Relaxed structures from a DFT study of ZrBr4 adsorbed on α-cristobalite SiO2(101) with 4.9 single silanols per nm²

They can include metastable forms and reference structures, such as a clean host or a free molecule. Learned potentials proposed many of the starting structures, and made any amorphous part.

A slab (Br4H16O64Si32Zr), relaxed in r2SCAN+rVV10 with the first 40 atoms held:
117
Lattice="12.8567 0 0 -2.0524 12.6918 0 0 0 29" pbc="T T F"
H 7.08 2.814 5
H 3.353 5.987 5
H -0.375 9.16 5
H 8.755 12.333 5
H 1.73 0.184 5.474
H 10.859 3.357 5.474
H 7.132 6.53 5.474
H 3.405 9.703 5.474
O 5.86 1.102 6.332
O 2.133 4.275 6.332
O 11.262 7.448 6.332
O 7.535 10.621 6.332
Si 6.589 2.542 6.355
Si 2.862 5.715 6.355
Si -0.866 8.888 6.355
Si 8.264 12.061 6.355
Si 2.254 0.294 6.843
O 9.267 0.518 6.773
Si 11.383 3.467 6.843
O 5.539 3.691 6.773
Si 7.656 6.64 6.843
O 1.812 6.864 6.773
Si 3.929 9.813 6.843
O 10.941 10.037 6.773
O 0 2.816 6.898
O 9.129 5.989 6.898
O 5.402 9.162 6.898
O 1.675 12.335 6.898
Si 5.232 0.017 7.345
O 2.383 1.84 7.29
Si 1.505 3.19 7.345
O 11.512 5.013 7.29
Si 10.634 6.363 7.345
O 7.785 8.186 7.29
Si 6.907 9.536 7.345
O 4.058 11.358 7.29
O 7.806 2.577 7.414
O 4.078 5.75 7.414
O 0.351 8.923 7.414
O 9.48 12.096 7.414
Si 5.372 4.894 7.846
Si 1.648 8.066 7.843
Si 9.104 1.718 7.856
O 10.409 2.67 7.865
O 6.683 5.837 7.871
O 2.953 9.018 7.863
Si 10.78 11.238 7.855
O -0.775 12.197 7.862
O 5.248 0.664 8.827
O 1.551 3.823 8.826
O 10.678 6.972 8.84
O 6.97 10.16 8.828
O 1.43 7.472 9.322
O 8.888 1.161 9.357
O 5.125 4.34 9.357
O 10.608 10.672 9.354
O 0.12 2.137 10.242
O 5.552 8.469 10.237
Si 4.665 0.36 10.297
Si 0.889 3.555 10.265
O 9.313 5.26 10.276
Si 10.065 6.697 10.307
Si 6.349 9.878 10.288
O 1.807 11.658 10.26
O -0.109 4.758 10.633
O 5.305 11.059 10.626
O 3.66 1.573 10.716
O 9.033 7.883 10.663
Si 5.735 4.548 10.834
Si 1.993 7.666 10.825
Si 9.417 1.294 10.883
O 7.172 3.855 10.937
O 3.462 7.005 10.936
Si -1.74 10.847 10.886
O 10.905 0.692 11.009
O -0.262 10.227 11.074
O 2.141 9.226 11.209
O 5.844 6.077 11.306
Si 4.965 7.443 11.337
O -1.623 12.411 11.294
O 5.851 0.373 11.381
Si 12.43 1.081 11.356
O 9.508 2.841 11.355
O 2.082 3.544 11.374
Si 8.692 4.235 11.361
O 11.224 6.696 11.432
O 7.51 9.877 11.405
Si 1.28 10.585 11.37
Si 3.431 2.777 11.733
O 8.436 0.448 11.844
Si -0.282 5.89 11.791
O 0.97 6.909 11.811
Si 8.835 9.026 11.804
O 10.085 10.055 11.831
Si 5.09 12.175 11.779
O 4.712 3.785 11.896
O -0.192 1.713 12.836
O 8.783 5.012 12.782
O 5.074 8.186 12.775
O 1.451 11.217 12.851
H 12.284 2.575 13.042
O -0.428 5.146 13.224
H 2.345 11.266 13.214
O 4.725 11.456 13.188
O 3.419 2.314 13.33
H 8.708 7.396 13.318
O 8.642 8.354 13.257
H 5.08 10.571 13.333
H 8.368 4.605 13.552
H 5.206 7.634 13.557
H 2.662 1.848 13.707
H 0.34 5.214 13.806
Br 6.783 2.308 14.066
Br 2.836 5.477 14.14
Zr 4.777 3.813 14.483
Br 6.292 5.793 15.016
Br 4.044 2.874 16.646

A slab (Br4H16O64Si32Zr), relaxed in r2SCAN+rVV10 with the first 40 atoms held:
117
Lattice="12.8567 0 0 -2.0524 12.6918 0 0 0 29" pbc="T T F"
H 7.08 2.814 5
H 3.353 5.987 5
H -0.375 9.16 5
H 8.755 12.333 5
H 1.73 0.184 5.474
H 10.859 3.357 5.474
H 7.132 6.53 5.474
H 3.405 9.703 5.474
O 5.86 1.102 6.332
O 2.133 4.275 6.332
O 11.262 7.448 6.332
O 7.535 10.621 6.332
Si 6.589 2.542 6.355
Si 2.862 5.715 6.355
Si -0.866 8.888 6.355
Si 8.264 12.061 6.355
Si 2.254 0.294 6.843
O 9.267 0.518 6.773
Si 11.383 3.467 6.843
O 5.539 3.691 6.773
Si 7.656 6.64 6.843
O 1.812 6.864 6.773
Si 3.929 9.813 6.843
O 10.941 10.037 6.773
O 0 2.816 6.898
O 9.129 5.989 6.898
O 5.402 9.162 6.898
O 1.675 12.335 6.898
Si 5.232 0.017 7.345
O 2.383 1.84 7.29
Si 1.505 3.19 7.345
O 11.512 5.013 7.29
Si 10.634 6.363 7.345
O 7.785 8.186 7.29
Si 6.907 9.536 7.345
O 4.058 11.358 7.29
O 7.806 2.577 7.414
O 4.078 5.75 7.414
O 0.351 8.923 7.414
O 9.48 12.096 7.414
Si 9.107 1.721 7.856
O 10.41 2.675 7.863
Si 5.377 4.893 7.853
O 6.68 5.848 7.864
Si 1.646 8.063 7.851
O 2.952 9.015 7.865
Si 10.782 11.238 7.852
O -0.774 12.194 7.864
O 5.255 0.648 8.829
O 1.532 3.829 8.823
O 10.682 7.018 8.814
O 6.902 10.149 8.841
O 1.412 7.478 9.337
O 8.927 1.181 9.369
O 5.182 4.327 9.354
O 10.597 10.668 9.354
O 0.117 2.13 10.236
O 9.226 5.307 10.166
Si 10.008 6.723 10.24
Si 4.6 0.387 10.277
Si 0.874 3.563 10.266
O 5.422 8.525 10.297
Si 6.249 9.915 10.299
O 1.788 11.649 10.256
O 3.57 1.585 10.617
O -0.165 4.75 10.607
O 8.959 7.907 10.579
O 5.29 11.155 10.668
Si 9.412 1.385 10.904
Si 5.662 4.521 10.889
Si 1.918 7.647 10.865
Si 11.095 10.856 10.886
O 3.382 6.993 11.027
O 10.881 0.768 11.135
O 7.147 3.926 11.103
O -0.29 10.249 11.115
O 9.527 2.947 11.314
Si 8.686 4.322 11.343
O 5.77 6.08 11.302
O 2.07 9.206 11.258
O -1.674 12.411 11.301
O 5.761 0.426 11.401
Si 12.432 1.116 11.388
O 2.039 3.595 11.387
O 11.147 6.741 11.382
Si 4.894 7.439 11.385
O 7.447 9.884 11.392
Si 1.262 10.598 11.382
Si 8.784 9.054 11.699
Si 3.35 2.722 11.754
O 4.633 3.706 11.833
Si -0.394 5.874 11.755
O 0.877 6.871 11.831
O 10.052 10.03 11.817
Si 5.045 12.297 11.795
O 8.364 0.608 11.854
O -0.201 1.822 12.839
O 8.876 5.128 12.757
O 5.04 8.139 12.835
O 1.477 11.26 12.851
H 8.562 7.247 13.015
O 8.591 8.218 13.13
H 0.693 1.761 13.203
O 2.986 2.03 13.18
H 9.748 5.06 13.172
O -0.753 5.153 13.167
H 2.357 11.166 13.238
O 4.7 11.655 13.243
H -0.408 4.266 13.32
H 3.439 1.215 13.419
H 5.368 7.631 13.587
H 5.387 11.156 13.699
Br 7.981 11.029 14.538
Br 10.998 8.045 15.26
Br 6.915 6.855 15.435
Zr 8.609 8.741 15.404
Br 8.494 9.28 17.828

A slab (Br4H16O64Si32Zr), relaxed in r2SCAN+rVV10 with the first 40 atoms held:
117
Lattice="12.8567 0 0 -2.0524 12.6918 0 0 0 29" pbc="T T F"
H 7.08 2.814 5
H 3.353 5.987 5
H -0.375 9.16 5
H 8.755 12.333 5
H 1.73 0.184 5.474
H 10.859 3.357 5.474
H 7.132 6.53 5.474
H 3.405 9.703 5.474
O 5.86 1.102 6.332
O 2.133 4.275 6.332
O 11.262 7.448 6.332
O 7.535 10.621 6.332
Si 6.589 2.542 6.355
Si 2.862 5.715 6.355
Si -0.866 8.888 6.355
Si 8.264 12.061 6.355
Si 2.254 0.294 6.843
O 9.267 0.518 6.773
Si 11.383 3.467 6.843
O 5.539 3.691 6.773
Si 7.656 6.64 6.843
O 1.812 6.864 6.773
Si 3.929 9.813 6.843
O 10.941 10.037 6.773
O 0 2.816 6.898
O 9.129 5.989 6.898
O 5.402 9.162 6.898
O 1.675 12.335 6.898
Si 5.232 0.017 7.345
O 2.383 1.84 7.29
Si 1.505 3.19 7.345
O 11.512 5.013 7.29
Si 10.634 6.363 7.345
O 7.785 8.186 7.29
Si 6.907 9.536 7.345
O 4.058 11.358 7.29
O 7.806 2.577 7.414
O 4.078 5.75 7.414
O 0.351 8.923 7.414
O 9.48 12.096 7.414
Si 9.105 1.719 7.85
O 10.407 2.674 7.865
Si 5.376 4.888 7.86
O 6.679 5.844 7.865
Si 1.651 8.066 7.856
O 2.955 9.019 7.863
Si 10.782 11.239 7.851
O -0.775 12.198 7.862
O 5.291 0.692 8.803
O 1.494 3.847 8.82
O 10.627 6.999 8.825
O 6.919 10.16 8.832
O 8.917 1.13 9.345
O 5.176 4.309 9.361
O 1.459 7.517 9.365
O 10.61 10.675 9.354
O 1.805 11.637 10.116
Si 4.61 0.376 10.219
O -0.003 2.22 10.228
Si 0.831 3.613 10.268
O 9.173 5.362 10.289
Si 9.965 6.778 10.277
O 5.525 8.464 10.283
Si 6.27 9.903 10.284
O 3.538 1.533 10.564
O 8.974 8.007 10.617
O 5.233 11.098 10.618
O -0.131 4.836 10.669
Si 9.37 1.344 10.883
Si 5.645 4.469 10.909
Si 1.941 7.723 10.901
Si -1.764 10.916 10.884
O 7.128 3.883 11.135
O 3.407 7.099 11.127
O -0.282 10.335 11.134
O 10.841 0.73 11.162
O 9.508 2.909 11.247
O -1.657 12.5 11.211
Si 12.381 1.148 11.34
O 5.729 6.023 11.33
O 2.075 9.286 11.292
Si 1.276 10.681 11.324
O 5.75 0.418 11.359
O 2.022 3.516 11.353
Si 8.668 4.287 11.402
O 11.141 6.811 11.378
Si 4.955 7.436 11.413
O 7.436 9.979 11.402
Si 3.323 2.653 11.705
Si 5.006 12.242 11.746
O 8.327 0.55 11.828
O 4.612 3.609 11.833
Si -0.394 5.981 11.797
Si 8.77 9.139 11.764
O 10.045 10.135 11.829
O 0.882 6.97 11.858
O 1.564 11.506 12.706
O -0.183 1.862 12.811
O 8.874 4.905 12.885
O 5.16 8.125 12.872
H 3.183 0.787 12.977
O 2.961 1.74 13.075
H 2.442 11.396 13.103
H 9.771 4.909 13.244
O -0.805 5.344 13.226
O 8.431 8.471 13.204
O 4.62 11.562 13.171
H 11.894 2.085 13.347
H 6.032 8.026 13.274
H 5.049 10.738 13.423
H 9.039 7.831 13.583
H -0.092 5.009 13.795
Br 2.079 4.442 14.401
Br -0.999 12.126 14.572
Zr 1.405 1.945 14.785
Br 12.005 2.567 15.78
Br 2.864 1.736 16.777

A slab (Br4H16O64Si32Zr), relaxed in r2SCAN+rVV10 with the first 40 atoms held:
117
Lattice="12.8567 0 0 -2.0524 12.6918 0 0 0 29" pbc="T T F"
H 7.08 2.814 5
H 3.353 5.987 5
H -0.375 9.16 5
H 8.755 12.333 5
H 1.73 0.184 5.474
H 10.859 3.357 5.474
H 7.132 6.53 5.474
H 3.405 9.703 5.474
O 5.86 1.102 6.332
O 2.133 4.275 6.332
O 11.262 7.448 6.332
O 7.535 10.621 6.332
Si 6.589 2.542 6.355
Si 2.862 5.715 6.355
Si -0.866 8.888 6.355
Si 8.264 12.061 6.355
Si 2.254 0.294 6.843
O 9.267 0.518 6.773
Si 11.383 3.467 6.843
O 5.539 3.691 6.773
Si 7.656 6.64 6.843
O 1.812 6.864 6.773
Si 3.929 9.813 6.843
O 10.941 10.037 6.773
O 0 2.816 6.898
O 9.129 5.989 6.898
O 5.402 9.162 6.898
O 1.675 12.335 6.898
Si 5.232 0.017 7.345
O 2.383 1.84 7.29
Si 1.505 3.19 7.345
O 11.512 5.013 7.29
Si 10.634 6.363 7.345
O 7.785 8.186 7.29
Si 6.907 9.536 7.345
O 4.058 11.358 7.29
O 7.806 2.577 7.414
O 4.078 5.75 7.414
O 0.351 8.923 7.414
O 9.48 12.096 7.414
Si 5.376 4.895 7.839
Si 9.101 1.717 7.855
O 10.408 2.67 7.866
O 6.683 5.843 7.866
Si 1.654 8.068 7.853
O 2.955 9.023 7.861
Si 10.778 11.237 7.852
O -0.776 12.193 7.865
O 5.271 0.669 8.818
O 1.511 3.788 8.849
O 10.668 6.962 8.844
O 6.948 10.185 8.819
O 5.137 4.32 9.324
O 10.58 10.652 9.345
O 8.878 1.15 9.351
O 1.491 7.51 9.358
O 5.577 8.445 10.209
O 1.779 11.64 10.171
Si 4.616 0.36 10.251
O 0.05 2.165 10.321
Si 0.873 3.559 10.316
O 9.3 5.277 10.332
Si 10.059 6.707 10.316
Si 6.308 9.888 10.265
O 3.57 1.54 10.622
O 9.019 7.9 10.644
O 5.248 11.048 10.628
O -0.081 4.798 10.689
Si 5.708 4.494 10.823
Si 9.375 1.286 10.887
O 7.162 3.817 10.931
Si 2.008 7.715 10.882
Si 11.084 10.837 10.873
O 10.846 0.641 11.04
O 3.482 7.094 11.093
O -0.29 10.234 11.065
O 5.851 6.039 11.259
O 2.117 9.279 11.284
Si 1.246 10.634 11.333
O -1.673 12.399 11.276
O 5.767 0.365 11.379
Si 12.367 1.066 11.379
O 9.493 2.83 11.353
O 2.063 3.511 11.42
Si 8.666 4.217 11.377
O 11.224 6.757 11.432
Si 5.033 7.43 11.357
O 7.477 9.918 11.382
Si 3.422 2.715 11.71
O 8.352 0.471 11.839
O 4.672 3.714 11.79
Si -0.291 5.94 11.83
O 0.978 6.944 11.845
Si 8.786 9.047 11.764
O 10.064 10.036 11.839
Si 5.019 12.18 11.766
O 12.559 1.747 12.839
O 8.718 4.949 12.827
O 5.253 8.125 12.813
O 1.398 11.404 12.766
H 3.139 1.036 13.21
O 3.374 1.98 13.206
H 6.151 8.076 13.171
O 8.42 8.366 13.196
H 2.259 11.342 13.2
O 4.657 11.475 13.185
O -0.533 5.322 13.298
H 4.984 10.58 13.334
H 8.88 7.552 13.429
H 12.358 1.239 13.627
H 8.427 4.444 13.592
H 0.213 4.907 13.742
Br 6.464 2.43 14.429
Br 2.876 4.824 14.592
Zr 4.117 2.736 15.287
Br 2.931 0.621 15.952
Br 4.681 3.498 17.587
